Relaxed structures from a DFT study of these cases:
- solid Co(acac)(tfac)2; molecular crystal, 4 formula units per primitive cell
- gaseous Co(acac)(tfac)2; 4 formula units per primitive cell

They can include metastable forms, forms that only their symmetry keeps from distorting, and reference structures, such as a clean host or a free molecule. Many lattices were held, and may come from another functional.

The crystal (CoC15H15O6F6), relaxed in rev-vdW-DF2 with the lattice free:
{"group": "P2_12_12_1", "cell": {"a": 8.06, "b": 11.871, "c": 19.312}, "sites": [["C", "4a", 0.008, 0.9139, 0.2121], ["C", "4a", 0.0395, 0.4993, 0.2419], ["C", "4a", 0.0461, 0.268, 0.8245], ["C", "4a", 0.055, 0.5962, 0.9616], ["C", "4a", 0.0711, 0.7825, 0.6216], ["C", "4a", 0.1031, 0.6764, 0.9026], ["C", "4a", 0.1272, 0.7894, 0.9176], ["C", "4a", 0.1432, 0.2082, 0.0699], ["C", "4a", 0.1762, 0.9184, 0.1787], ["C", "4a", 0.1779, 0.8692, 0.8674], ["C", "4a", 0.1839, 0.9921, 0.8854], ["C", "4a", 0.194, 0.5068, 0.2092], ["C", "4a", 0.2239, 0.2961, 0.8389], ["C", "4a", 0.2306, 0.6035, 0.1614], ["C", "4a", 0.2404, 0.7747, 0.6317], ["Co", "4a", 0.2083, 0.6983, 0.7663], ["F", "4a", 0.0197, 0.6508, 0.0218], ["F", "4a", 0.0398, 0.1186, 0.0794], ["F", "4a", 0.0459, 0.3013, 0.0607], ["F", "4a", 0.0804, 0.0329, 0.5547], ["F", "4a", 0.1822, 0.5229, 0.975], ["F", "4a", 0.2255, 0.1906, 0.0093], ["H", "4a", 0.025, 0.8055, 0.5706], ["H", "4a", 0.0491, 0.067, 0.2673], ["H", "4a", 0.0825, 0.0348, 0.8572], ["H", "4a", 0.1039, 0.8188, 0.9701], ["H", "4a", 0.1231, 0.6596, 0.156], ["H", "4a", 0.1632, 0.3481, 0.6816], ["H", "4a", 0.1649, 0.8991, 0.1231], ["H", "4a", 0.1687, 0.0064, 0.9412], ["H", "4a", 0.192, 0.74, 0.3001], ["H", "4a", 0.1981, 0.971, 0.3676], ["H", "4a", 0.2339, 0.4296, 0.6102], ["H", "4a", 0.2348, 0.001, 0.1857], ["H", "4a", 0.2384, 0.3887, 0.8384], ["H", "4a", 0.2408, 0.7327, 0.3909], ["H", "4a", 0.2414, 0.1455, 0.7018], ["O", "4a", 0.0106, 0.2338, 0.7634], ["O", "4a", 0.0806, 0.3275, 0.3046], ["O", "4a", 0.1175, 0.6249, 0.8445], ["O", "4a", 0.1791, 0.246, 0.1876], ["O", "4a", 0.1846, 0.5631, 0.717], ["O", "4a", 0.2171, 0.8447, 0.805]]}

A free molecule (15 C, 1 Co, 6 F, 15 H and 6 O atoms), relaxed in rev-vdW-DF2:
43
pbc="F F F"
H -2.812 0.211 -3.117
H 3.147 2.899 0.15
H -0.376 -3.107 2.921
H -2.17 -3.076 -2.3
H -0.866 -2.64 -3.42
H -2.527 -2.025 -3.709
H -1.848 3.378 -2.153
H -3.125 2.94 -1.004
H -3.279 2.462 -2.726
H 1.814 2.208 3.412
H 1.01 3.567 2.609
H 2.781 3.371 2.439
H 3.047 -2.573 1.975
H 2.243 -3.812 0.997
H 1.902 -3.724 2.751
F 2.315 2.144 -3.281
F 3.677 0.536 -2.66
F 4.036 2.596 -1.995
F -3.642 -2.045 1.81
F -2.577 -2.706 3.612
F -3.061 -0.583 3.343
O -0.567 -1.306 -1.181
O -1.025 1.426 -0.583
O 0.61 1.147 1.415
O 1.263 -1.288 0.661
O 1.318 0.483 -1.251
O -1.412 -0.476 1.147
C -2.084 0.157 -2.309
C 2.357 2.153 0.136
C -0.257 -2.311 2.191
C -1.45 -1.073 -2.086
C -1.845 1.321 -1.566
C 1.57 1.982 1.296
C 0.988 -2.174 1.539
C 2.172 1.406 -1.02
C -1.335 -1.469 1.948
C -1.784 -2.267 -2.94
C -2.577 2.595 -1.894
C 1.827 2.834 2.509
C 2.107 -3.13 1.852
C 3.063 1.674 -2.242
C -2.658 -1.705 2.69
Co 0.028 -0.002 0.031

A free molecule (15 C, 1 Co, 6 F, 15 H and 6 O atoms), relaxed in rev-vdW-DF2:
43
pbc="F F F"
H -2.8 0.208 -3.108
H 3.123 2.935 0.133
H -0.395 -3.138 2.895
H -2.141 -3.082 -2.301
H -0.841 -2.63 -3.419
H -2.507 -2.027 -3.704
H -1.851 3.379 -2.13
H -3.128 2.925 -0.987
H -3.274 2.457 -2.713
H 1.807 2.237 3.409
H 1.004 3.591 2.595
H 2.774 3.396 2.431
H 3.041 -2.598 1.973
H 2.229 -3.831 0.994
H 1.891 -3.744 2.748
F 3.725 0.555 -2.612
F 3.984 2.655 -2.029
F 2.299 2.073 -3.311
F -3.667 -1.971 1.793
F -2.613 -2.757 3.551
F -3.024 -0.607 3.39
O -0.556 -1.308 -1.17
O -1.015 1.425 -0.573
O 0.621 1.15 1.422
O 1.268 -1.291 0.675
O 1.326 0.481 -1.242
O -1.405 -0.475 1.154
C -2.072 0.154 -2.3
C 2.344 2.177 0.127
C -0.268 -2.331 2.178
C -1.436 -1.074 -2.077
C -1.837 1.318 -1.556
C 1.568 1.998 1.293
C 0.984 -2.188 1.539
C 2.166 1.419 -1.022
C -1.339 -1.481 1.941
C -1.762 -2.267 -2.937
C -2.576 2.59 -1.878
C 1.822 2.858 2.502
C 2.099 -3.15 1.85
C 3.055 1.68 -2.246
C -2.665 -1.71 2.679
Co 0.037 -0.003 0.042
